Relaxed surfaces of BaSbBiMgCd (P2/m)

Miller indices refer to the conventional cell with roughly a = 8.4 Å, b = 4.8 Å, c = 8.2 Å, beta = 90.1°. A slab's termination, or an adsorbate's site, needn't be the most stable one. Unless it was free, the lattice is the bulk crystal's, which may come from another functional.

A (201) slab (6 Ba, 6 Bi, 6 Cd, 6 Mg and 6 Sb atoms), relaxed in r2SCAN:
30
Lattice="4.85 0 0 0 18.5371 0 0 0 25.4098" pbc="T T F"
Mg 0 11.43 8.544
Cd 2.425 2.026 8.576
Bi 2.425 9.936 8.61
Sb 0 0.602 8.761
Ba 2.425 16.62 8.921
Ba 0 7.385 9.034
Bi 2.425 4.822 9.138
Sb 0 14.114 9.156
Mg 0 3.388 10.097
Cd 2.425 12.802 10.164
Mg 0 0.243 11.647
Cd 2.425 9.386 11.559
Bi 2.425 17.273 12.373
Sb 0 7.972 12.451
Ba 2.425 5.398 12.705
Ba 0 14.667 12.705
Sb 0 2.824 12.959
Bi 2.425 12.061 13.037
Mg 0 10.554 13.763
Cd 2.425 1.411 13.851
Cd 2.425 16.531 15.246
Mg 0 7.409 15.313
Bi 2.425 5.974 16.271
Sb 0 15.22 16.253
Ba 0 3.411 16.376
Ba 2.425 12.714 16.488
Sb 0 10.194 16.649
Bi 2.425 0.861 16.8
Cd 2.425 8.77 16.834
Mg 0 17.904 16.865

A (11-1) slab (6 Ba, 6 Bi, 6 Cd, 6 Mg and 6 Sb atoms), relaxed in r2SCAN:
30
Lattice="9.5505 0 0 -2.5217 9.3694 0 0 0 25.6025" pbc="T T F"
Mg 0.225 7.582 8.515
Cd 1.364 2.868 8.635
Bi 0.638 0.11 8.691
Sb -0.596 4.9 8.773
Ba 7.144 1.854 9.034
Ba 5.852 6.534 9.093
Bi 4.063 3.564 9.224
Sb 2.787 8.199 9.286
Mg 2.025 5.534 10.211
Cd 3.431 0.842 10.282
Cd -1.09 4.764 11.644
Mg 0.301 0.05 11.67
Bi 7.755 1.995 12.484
Sb 6.495 6.747 12.495
Ba 4.625 3.695 12.801
Ba 3.364 8.38 12.801
Sb 2.754 0.644 13.108
Bi 1.494 5.396 13.118
Mg -0.602 7.341 13.933
Cd 0.789 2.627 13.958
Cd 5.818 6.549 15.321
Mg 7.225 1.857 15.391
Sb 3.94 8.561 16.316
Bi 5.186 3.827 16.379
Ba 3.397 0.857 16.509
Ba 2.105 5.537 16.569
Sb 0.295 2.491 16.829
Bi -0.939 7.28 16.912
Cd 7.885 4.523 16.967
Mg 6.502 9.178 17.087

A (101) slab (12 Ba, 12 Bi, 12 Cd, 12 Mg and 12 Sb atoms), relaxed in r2SCAN:
60
Lattice="9.7001 0 0 0 11.8082 0 0 0 33.3653" pbc="T T F"
Ba 2.425 9.164 8.021
Sb 4.852 11.288 8.489
Sb 9.699 11.288 8.489
Cd 7.275 0.829 8.773
Cd 2.425 0.908 8.816
Bi 7.275 3.333 10.181
Bi 2.425 3.418 10.195
Mg 0.016 1.692 10.612
Mg 4.834 1.692 10.612
Ba 4.894 5.784 10.995
Ba 9.657 5.784 10.995
Mg 4.874 10.018 11.083
Mg 9.676 10.018 11.083
Bi 2.425 8.298 11.339
Bi 7.275 8.34 11.253
Sb 0.002 0.25 13.154
Sb 4.848 0.25 13.154
Cd 7.275 10.429 13.477
Cd 2.425 10.497 13.523
Ba 7.275 2.723 13.742
Ba 2.425 2.752 13.741
Cd 7.275 6.946 13.886
Cd 2.425 6.823 13.994
Sb 4.87 5.263 14.386
Sb 9.68 5.263 14.386
Bi 2.425 8.994 16.089
Bi 7.275 9.023 16.114
Mg 4.869 7.353 16.375
Mg 9.681 7.353 16.375
Ba 0 11.56 16.683
Ba 4.85 11.56 16.683
Mg 0.019 3.958 16.99
Mg 4.831 3.958 16.99
Bi 2.425 2.289 17.251
Bi 7.275 2.318 17.276
Sb 0.02 6.049 18.979
Sb 4.83 6.049 18.979
Cd 7.275 4.489 19.371
Cd 2.425 4.365 19.479
Ba 2.425 8.588 19.623
Ba 7.275 8.559 19.625
Cd 7.275 0.814 19.842
Cd 2.425 0.882 19.888
Sb 4.852 11.062 20.211
Sb 9.698 11.062 20.211
Bi 7.275 3.014 22.026
Bi 2.425 2.972 22.113
Mg 0.024 1.294 22.282
Mg 4.826 1.294 22.282
Ba 0.043 5.528 22.37
Ba 4.807 5.528 22.37
Mg 4.866 9.62 22.754
Mg 9.684 9.62 22.754
Bi 7.275 7.893 23.17
Bi 2.425 7.978 23.185
Cd 7.275 10.404 24.549
Cd 2.425 10.483 24.592
Sb 0.001 0.024 24.876
Sb 4.849 0.024 24.876
Ba 7.275 2.148 25.344

A (001) slab (4 Ba, 4 Bi, 4 Cd, 4 Mg and 4 Sb atoms), relaxed in r2SCAN:
20
Lattice="4.85 0 0 0 8.4037 0 0 0 30.3393" pbc="T T F"
Mg 0 5.639 8.137
Cd 2.425 1.511 8.368
Bi 2.425 7.041 8.708
Sb 0 2.908 8.812
Ba 0 0.044 11.059
Ba 2.425 4.298 11.065
Bi 2.425 1.499 13.224
Sb 0 5.634 13.247
Cd 2.425 7.053 14.077
Mg 0 2.878 14.199
Mg 0 5.725 16.14
Cd 2.425 1.551 16.262
Sb 0 2.97 17.092
Bi 2.425 7.105 17.116
Ba 0 0.157 19.28
Ba 2.425 4.306 19.274
Sb 0 5.696 21.527
Bi 2.425 1.562 21.631
Cd 2.425 7.093 21.971
Mg 0 2.964 22.203
